Relaxed structures: amorphous B58Si18Y18Zn6 oxide

A learned potential made each cell by melting and quenching, and DFT then relaxed it at 0 K.

A cell of the glass, with its volume free (B23O61Si7Y7Zn2), relaxed in r2SCAN+rVV10:
100
Lattice="10.8597 0 0 0 10.8597 0 0 0 10.8597" pbc="T T T"
O 1.793 4.838 0.075
B 9.813 3.344 0.184
O 8.715 10.129 0.207
B 3.837 1.536 0.255
B 5.75 7.676 0.325
O 6.529 4.163 0.44
Si 5.186 5.028 0.694
O 0.909 9.995 0.701
O 5.693 8.879 0.898
Zn 10.161 0.331 0.991
B 2.032 5.593 1.236
O 5.619 6.556 1.153
O 2.786 6.682 1.316
O 10.11 3.828 1.407
O 4.358 1.398 1.479
O 4.434 4.259 1.901
O 6.617 1.315 2.021
B 1.639 10.267 1.962
Y 7.399 9.782 2.095
O 8.152 7.733 2.186
O 8.883 0.866 2.284
O 1.039 0.582 2.449
B 5.303 1.639 2.431
O 1.447 5.023 2.376
O 2.612 9.546 2.389
B 7.812 1.686 2.622
Si 0.217 4.061 2.706
B 7.883 6.625 2.714
Y 4.069 7.937 2.659
B 1.561 1.629 3.213
B 4.243 4.674 3.193
O 7.613 5.533 3.26
O 0.597 2.628 3.369
O 8.032 2.537 3.62
O 5.696 9.314 3.558
O 2.75 1.59 3.743
O 5.078 2.006 3.692
O 4.564 5.898 3.652
O 10.21 9.689 3.768
O 10.268 4.818 3.897
O 3.623 3.856 4.123
O 10.654 7.373 4.216
B 3.809 2.378 4.341
B 0.078 8.716 4.303
O 7.501 10.603 4.277
Y 9.45 0.78 4.542
O 3.098 7.645 4.638
B 6.331 9.957 4.574
Y 8.219 4.229 4.957
Si 10.807 5.959 5.014
O 1.185 9.067 5.139
B 2.383 8.403 5.463
O 1.372 5.633 5.613
Y 3.495 5.607 5.607
O 3.899 2.251 5.773
O 5.856 9.847 5.881
O 9.487 2.59 5.982
O 9.55 5.8 6.051
O 6.657 4.913 6.171
O 2.027 0.883 6.494
O 9.796 10.692 6.536
O 7.979 9.04 6.635
B 3.159 1.574 6.688
O 2.752 8.585 6.767
B 6.627 9.292 6.834
B 9.258 9.509 6.924
B 9.321 2.224 7.262
Y 1.096 10.041 7.273
Zn 9.035 7.031 7.364
O 4.777 6.089 7.454
O 10.102 8.604 7.534
Si 6.279 5.484 7.598
O 8.057 1.92 7.717
O 3.698 1.601 8.015
O 6.014 8.802 7.962
O 7.282 6.736 8.115
O 10.352 2.241 8.208
Y 3.782 7.879 8.549
O 2.799 3.677 8.724
O 6.62 4.327 8.708
O 2.387 6.321 8.785
B 7.692 1.261 8.865
B 3.58 2.563 8.938
B 6.772 7.931 8.889
O 7.906 10.776 8.913
O 2.317 9.479 9.239
O 0.573 0.454 9.302
B 10.732 1.655 9.34
Si 2.77 5.043 9.642
O 7.858 8.513 9.584
O 5.733 7.452 9.818
O 7.159 1.974 9.901
B 8.161 9.807 9.881
Si 7.267 3.61 9.985
O 4.239 2.425 10.171
O 8.875 3.89 10.224
O 4.295 5.174 10.234
Si 1.732 10.546 10.246
O 10.463 2.126 10.637
O 2.727 0.771 10.826

A cell of the glass, with its volume free (B23O62Si7Y7Zn3), relaxed in r2SCAN+rVV10:
102
Lattice="10.7212 0 0 0 10.7212 0 0 0 10.7212" pbc="T T T"
O 9.626 3.477 0.072
O 4.467 3.68 0.202
B 3.851 8.158 0.228
O 2.928 1.864 0.341
O 0.89 4.601 0.406
O 7.114 10.28 0.507
B 4.22 2.406 0.586
O 9.502 10.609 0.826
O 1.565 9.296 0.929
Y 0.65 0.777 1.025
Y 5.93 5.195 1.064
O 5.118 1.6 1.187
B 10.538 4.057 1.154
Zn 5.099 10.384 1.179
B 8.256 10.693 1.206
O 7.299 3.394 1.3
O 3.639 8.367 1.632
O 3.622 5.539 1.828
O 0.228 2.814 1.933
O 9.823 4.964 2
B 2.442 8.864 1.994
O 6.962 6.714 2.066
Zn 6.492 2.117 2.449
O 7.983 0.592 2.479
B 4.002 5.145 3.049
O 7.675 9.103 2.979
B 0.902 2.499 3.111
O 4.828 10.325 3.063
O 5.268 4.558 3.174
O 1.898 9.011 3.198
Si 7.562 7.515 3.307
O 0.96 1.16 3.381
Si 9.832 5.663 3.433
O 9.131 7.102 3.506
B 8.062 10.301 3.46
O 1.645 3.417 3.799
O 0.629 5.876 3.969
B 5.493 0.099 4.07
O 5.935 1.439 4.175
O 3.275 5.365 4.207
O 8.874 4.757 4.46
Si 1.76 4.872 4.518
B 2.194 8.883 4.533
O 6.676 7.187 4.647
O 8.42 10.573 4.739
B 8.823 3.375 4.761
O 9.822 2.554 4.905
O 7.464 3.056 4.867
Y 6.349 5.019 5.012
O 3.328 8.511 5.119
O 6.061 10.044 5.083
B 6.533 2.051 5.409
O 1.102 9.265 5.357
Y 0.249 0.881 5.634
B 7.318 10.461 5.749
O 5.494 2.873 6.014
O 1.484 4.649 6.098
Y 5.176 8.326 6.172
O 7.132 1.096 6.321
B 4.251 2.308 6.313
O 4.072 0.973 6.394
O 3.289 3.257 6.43
B 1.938 3.407 6.559
O 5.099 6.07 6.574
B 1.66 9.264 6.671
O 7.532 9.416 6.727
O 1.03 2.504 6.996
O 2.045 10.524 7.018
O 9.61 0.157 7.334
O 6.931 4.927 7.404
O 1.579 8.156 7.448
B 3.406 0.256 7.494
B 5.71 5.555 7.635
O 9.685 8.135 7.635
Si 8.823 9.5 7.732
O 4.165 9.75 7.802
Zn 8.281 1.581 7.909
O 8.8 3.561 7.869
B 7.757 4.29 8.331
Si 0.331 7.568 8.331
O 3.304 1.087 8.645
O 0.407 6.009 8.602
O 5.484 8.074 8.605
Y 0.145 3.857 8.888
O 5.257 5.715 8.931
B 4.96 9.517 8.976
O 2.395 3.618 9.057
O 6.046 10.416 9.115
O 8.291 9.649 9.26
B 5.205 7.016 9.373
Si 2.366 2.042 9.489
O 0.806 1.665 9.724
O 7.453 4.401 9.677
O 7.837 1.775 9.783
O 0.41 8.431 9.758
B 7.172 10.174 9.822
O 2.581 7.621 10.329
O 4.307 9.392 10.334
B 1.489 8.443 10.536
Si 8.053 3.12 10.614
Y 2.776 5.21 10.553
O 4.812 7.06 10.688

A cell of the glass, with its volume free (B23O61Si7Y7Zn2), relaxed in r2SCAN+rVV10:
100
Lattice="10.3501 0 0 0 10.3501 0 0 0 10.3501" pbc="T T T"
O 2.812 7.263 0.146
O 0.033 8.237 0.068
Y 6.217 7.854 0.198
O 0.487 0.481 0.342
B 9.766 6.947 0.27
O 3.822 0.22 0.549
B 2.593 3.714 0.534
O 8.285 9.791 0.649
O 2.282 2.414 0.753
Si 9.936 9.593 0.768
O 6.121 0.097 1.044
B 7.451 0.504 0.981
B 4.892 0.748 1.215
O 7.845 1.769 1.152
Si 9.076 2.854 1.207
O 3.643 4.289 1.186
O 8.39 4.305 1.395
O 9.637 6.703 1.731
O 4.72 1.815 2.031
O 7.12 6.491 2.003
O 4.942 7.248 2.06
O 10.225 2.515 2.242
Si 8.526 5.652 2.287
Si 4.213 3.333 2.427
Y 2.739 6.916 2.371
O 10.234 9.478 2.403
Y 1.545 1.155 2.485
B 5.957 6.685 2.728
O 1.614 5.126 2.929
O 2.893 9.11 2.918
O 5.401 4.13 3.069
B 9.935 8.424 3.255
O 2.872 3.117 3.375
O 8.685 8.179 3.746
B 1.997 4.204 3.803
O 8.599 5.144 3.824
O 0.662 7.822 3.896
O 8.09 2.22 3.993
Zn 6.929 3.745 3.981
O 6.024 6.485 4.085
O 3.618 6.181 4.421
Si 3.446 9.463 4.39
O 7.673 10.207 4.354
O 2.866 0.677 4.53
B 8.028 1.105 4.733
O 0.692 1.492 4.695
B 7.887 8.873 4.655
O 4.92 9.111 4.848
B 4.881 6.407 4.864
O 1.606 4.123 5.142
B 1.784 1.047 5.353
Y 9.784 3.311 5.354
Zn 7.924 6.212 5.455
Si 1.072 8.046 5.456
O 2.521 8.689 5.549
O 7.442 8.167 5.714
O 7.14 4.323 5.841
O 8.473 1.345 6.053
O 5.081 6.394 6.221
O 1.166 6.649 6.237
O 10.299 8.976 6.166
O 9.504 5.34 6.427
O 4.966 3.619 6.609
Y 3.12 5.226 6.553
O 1.872 0.86 6.709
B 6.212 4.259 6.825
O 4.336 0.493 6.93
B 0.297 5.79 6.909
Y 5.368 8.488 6.943
B 9.574 8.839 7.312
O 6.561 0.202 7.397
Si 8.081 0.767 7.507
B 3.09 0.987 7.45
B 5.428 0.985 7.594
O 10.095 2.769 7.706
O 3.138 2.462 7.773
B 4.444 3.073 7.945
O 1.054 5.188 7.927
O 9.343 7.623 7.872
O 3.302 7.027 8.036
O 9.111 9.969 7.956
O 6.507 4.794 8.065
O 5.402 2.062 8.392
O 7.013 7.937 8.402
O 8.043 1.949 8.597
B 9.203 2.671 8.717
B 8.232 7.485 8.722
O 2.846 0.267 8.769
O 4.308 4.256 8.758
B 5.439 5.067 8.934
Y 1.329 1.913 9.184
O 4.728 9.149 9.188
B 0.983 5.174 9.319
B 3.15 7.14 9.293
B 3.826 10.056 9.599
O 1.872 4.262 9.838
O 5.415 6.085 9.775
O 9.673 2.96 9.99
O 0.166 5.889 10.038
O 8.394 6.993 9.995

A cell of the glass, with its volume free (B23O62Si7Y7Zn3), relaxed in r2SCAN+rVV10:
102
Lattice="10.8079 0 0 0 10.8079 0 0 0 10.8079" pbc="T T T"
O 6.054 0.53 0.321
Si 1.116 10.331 0.39
Si 10.693 7.852 0.607
B 6.023 1.829 0.769
O 2.395 9.625 1.108
O 9.22 8.042 1.286
O 0.233 0.203 1.508
Y 6.886 6.45 1.593
O 8.167 3.948 1.824
O 5.163 4.796 1.795
O 1.021 7.789 1.784
B 2.144 8.577 1.97
O 5.659 2.025 2.098
B 8.458 8.938 2.051
O 9.268 1.863 2.191
B 4.19 5.649 2.237
O 7.17 8.596 2.224
O 2.851 5.421 2.322
O 2.658 3.04 2.357
B 2.143 4.284 2.633
O 4.712 6.874 2.626
Si 10.027 0.528 2.714
B 8.75 3.052 2.699
O 8.943 10.053 2.731
B 5.094 1 2.958
O 2.957 8.403 3.049
O 3.724 1.035 3.099
B 2.941 2.128 3.347
O 0.942 4.442 3.29
B 4.179 7.924 3.349
O 5.935 0.275 3.646
Y 6.3 3.7 3.684
O 7.097 5.78 3.7
O 8.554 3.227 4.026
O 10.803 0.626 4.092
O 4.989 8.391 4.345
Y 7.095 9.461 4.448
O 8.369 7.63 4.543
O 2.422 2.318 4.629
O 4.404 3.671 4.616
B 7.957 6.313 4.634
Si 0.856 4.65 4.9
B 3.28 3.419 5.39
O 2.388 4.617 5.54
O 0.372 6.069 5.484
O 6.77 2.646 5.708
O 0.071 3.461 5.69
O 8.463 5.631 5.697
B 4.74 8.202 5.779
Y 0.763 1.4 5.884
O 7.3 0.351 6.043
O 9.133 9.773 5.994
B 6.396 1.404 6.065
O 3.437 8.722 6.113
B 8.71 0.221 6.248
O 4.94 6.787 6.15
Y 8.713 3.519 6.293
Y 9.697 7.584 6.39
O 5.876 8.95 6.413
O 5.109 1.179 6.517
O 9.435 1.313 6.571
O 3.424 2.891 6.755
B 4.596 2.32 7.101
Zn 1.574 5.769 7.069
O 1.002 8.031 7.231
B 4.425 6.288 7.278
Si 2.561 8.263 7.376
B 5.915 4.208 7.756
O 7.197 4.524 7.753
O 3.182 6.749 7.774
O 7.909 7.887 7.821
O 2.209 0.576 7.906
O 4.893 5.167 7.929
Si 6.529 8.698 7.884
O 5.441 2.934 8.043
O 9.819 6.098 8.289
O 0.491 2.055 8.489
O 2.987 9.243 8.614
B 3.191 10.576 8.567
Zn 7.868 6.132 8.727
O 5.494 7.716 8.716
O 6.6 10.074 8.774
B 1.397 1.13 8.887
O 1.109 5.281 8.95
O 4.224 0.367 9.202
O 9.258 3.055 9.286
B 10.728 5.994 9.256
B 10.558 2.878 9.426
B 1.611 4.279 9.881
Si 5.509 10.437 9.932
O 1.544 0.652 10.144
B 5.089 7.802 10.057
O 2.879 4.161 10.155
Y 4.957 4.545 10.303
O 0.572 3.491 10.358
O 7.276 5.515 10.438
O 10.637 6.51 10.531
O 0.243 9.144 10.482
O 5.061 9.045 10.639
Zn 8.147 3.729 10.701
O 6.299 2.859 10.769
O 4.872 6.7 10.772

A cell of the glass, with its volume free (B23O61Si7Y7Zn2), relaxed in r2SCAN+rVV10:
100
Lattice="10.6777 0 0 0 10.6777 0 0 0 10.6777" pbc="T T T"
B 7.176 2.569 0.07
O 3.941 3.979 0.326
Si 6.283 6.183 0.289
B 0.899 0.036 0.507
O 3.202 8.088 0.483
B 10.295 2.004 0.556
O 6.557 9.318 0.617
Y 1.01 7.308 0.653
O 2.125 0.474 0.819
B 3.751 6.947 0.965
Y 4.128 10.135 1.011
O 1.975 3.581 1.136
O 7.258 5.237 1.138
O 10.153 5.818 1.131
O 0.466 9.503 1.08
O 5.088 6.766 1.209
O 2.828 5.941 1.321
O 7.153 2.845 1.409
B 3.156 4.468 1.485
B 7.113 10.134 1.644
O 10.4 1.897 1.892
O 8.385 10.237 1.919
B 7.456 4.078 2.003
O 6.022 10.674 2.326
B 0.777 9.402 2.521
O 8.711 4.118 2.641
Si 9.841 5.264 2.624
O 3.864 1.106 2.728
Y 1.809 1.893 2.748
O 3.629 4.172 2.795
O 1.019 8.083 2.817
Zn 9.387 0.639 3.091
O 3.833 8.849 3.089
O 0.553 4.662 3.174
O 6.373 4.248 3.255
O 0.809 10.5 3.269
Si 5.229 0.788 3.521
O 9.328 6.488 3.578
B 3.626 5.129 3.757
B 6.061 5.54 3.81
Zn 2.505 7.506 3.841
O 6.985 6.484 3.985
O 6.108 1.982 4.083
O 4.757 5.8 4.125
B 4.259 9.203 4.323
B 6.342 3.286 4.365
B 1.176 4.64 4.42
O 2.462 5.592 4.361
B 8.293 6.412 4.455
O 1.772 3.258 4.593
O 4.962 10.316 4.669
O 9.188 1.09 4.868
O 3.867 8.286 5.331
O 0.386 5.013 5.53
O 6.502 3.81 5.555
B 2.362 2.846 5.779
O 8.503 6.25 5.774
O 3.311 1.94 5.869
Si 9.146 0.696 6.389
B 3.181 8.459 6.512
O 2.142 9.334 6.467
O 8.065 10.178 6.726
O 10.611 0.125 6.967
O 1.855 3.453 6.966
Si 0.898 4.847 7.039
B 7.846 6.404 6.973
O 7.17 7.622 7.173
O 8.97 1.989 7.377
O 1.72 6.217 7.354
Y 7.101 3.321 7.594
O 3.526 7.691 7.587
Si 1.236 10.075 7.596
O 9.579 8.267 7.684
Si 8.067 8.872 7.659
O 7.936 5.445 7.918
B 2.913 6.521 7.954
O 6.007 1.444 8.149
Y 3.794 1.91 8.051
O 4.874 3.918 8.172
O 10.571 4.432 8.209
O 1.99 0.624 8.261
Y 0.296 2.202 8.562
B 10.508 8.046 8.652
O 0.885 8.95 8.753
B 4.659 5.009 8.928
O 3.429 5.696 8.89
O 7.639 9.322 9.18
B 5.878 0.98 9.43
O 2.342 2.82 9.517
O 10.431 7.037 9.537
O 5.675 5.611 9.617
O 4.663 0.422 9.764
O 7.542 3.455 9.782
Y 9.149 5.087 9.869
B 7.223 8.653 10.284
O 6.775 1.276 10.441
O 10.053 3.059 10.443
O 7.369 7.294 10.412
O 10.672 0.817 10.454
B 2.739 3.364 10.643

A cell of the glass, with its volume free (B22O61Si7Y8Zn2), relaxed in r2SCAN+rVV10:
100
Lattice="10.5328 0 0 0 10.5328 0 0 0 10.5328" pbc="T T T"
O 2.31 0.503 0.125
O 0.363 4.059 0.083
O 5.788 6.349 0.097
B 9.934 3.114 0.414
O 0.352 9.697 0.458
B 9.002 6.34 0.738
O 9.984 7.294 0.758
Si 0.793 8.147 0.88
B 4.921 6.622 1.114
O 4.304 7.886 1.116
O 7.501 9.269 1.076
O 10.397 2.158 1.362
Si 4.202 2.516 1.389
O 5.528 3.43 1.498
O 2.765 3.304 1.594
O 8.36 5.83 1.815
O 4.684 5.848 2.191
O 1.528 8.508 2.237
Y 1.743 0.31 2.332
O 4.071 1.211 2.39
B 9.608 1.819 2.408
O 8.419 2.448 2.676
O 1.921 5.731 2.672
Si 7.65 8.957 2.668
Si 2.206 4.191 2.867
Y 3.268 7.408 3.113
O 8.74 7.85 3.085
O 10.074 0.744 3.155
B 8.468 6.443 3.214
O 6.197 8.427 3.264
O 7.951 10.313 3.503
Y 5.734 4.495 3.574
O 1.089 3.348 3.718
B 7.702 2.12 3.81
Zn 5.136 0.662 3.851
O 3.551 4.036 3.862
O 7.094 6.267 3.861
O 2.953 9.729 3.918
O 6.387 2.293 3.951
O 9.412 5.746 4.007
B 6.07 7.239 3.984
B 9.11 0.287 4.199
O 1.906 1.206 4.425
O 4.934 6.874 4.594
O 8.517 1.556 4.841
B 1.365 2.58 4.899
B 2.356 10.484 4.886
B 9.546 4.968 5.079
B 3.596 3.687 5.221
O 8.771 3.832 5.326
O 9.726 10.09 5.256
O 5.335 10.169 5.447
O 0.174 2.345 5.733
O 4.848 3.946 5.694
B 9.257 2.56 5.807
O 2.478 3.131 5.757
O 10.504 5.273 6.051
O 7.571 9.563 6.138
B 6.519 10.419 6.123
O 2.168 10.084 6.16
B 8.934 9.725 6.347
O 6.401 0.984 6.944
O 8.854 2.091 7.164
Y 0.604 0.791 7.306
Zn 5.794 4.371 7.253
B 10.192 5.804 7.253
O 9.136 6.662 7.414
Y 3.997 10.054 7.35
O 9.545 9.701 7.546
O 2.958 1.381 7.896
Si 7.437 1.756 7.994
O 4.222 5.877 8.009
B 4.076 7.248 8.039
O 2.778 7.786 8.019
O 5.076 8.129 8.039
B 2.777 2.68 8.125
O 3.796 3.633 8.21
O 6.883 5.596 8.235
O 1.476 3.098 8.405
O 6.637 3.074 8.447
O 0.387 5.522 8.372
B 3.499 4.907 8.638
Si 8.024 6.638 8.604
O 1.601 9.607 8.847
B 2.026 8.32 9.043
O 7.687 8.138 9.063
O 7.578 0.744 9.22
Si 1.131 4.442 9.28
O 0.173 0.846 9.42
O 2.584 5.123 9.604
O 4.307 10.199 9.574
Y 8.949 9.844 9.739
B 1.116 10.503 9.949
O 8.577 5.908 10.022
B 3.62 0.684 10.146
O 1.758 7.651 10.189
Y 5.814 8.635 10.196
Y 6.904 4.279 10.319
O 4.218 1.882 10.418
O 8.69 3.147 10.529
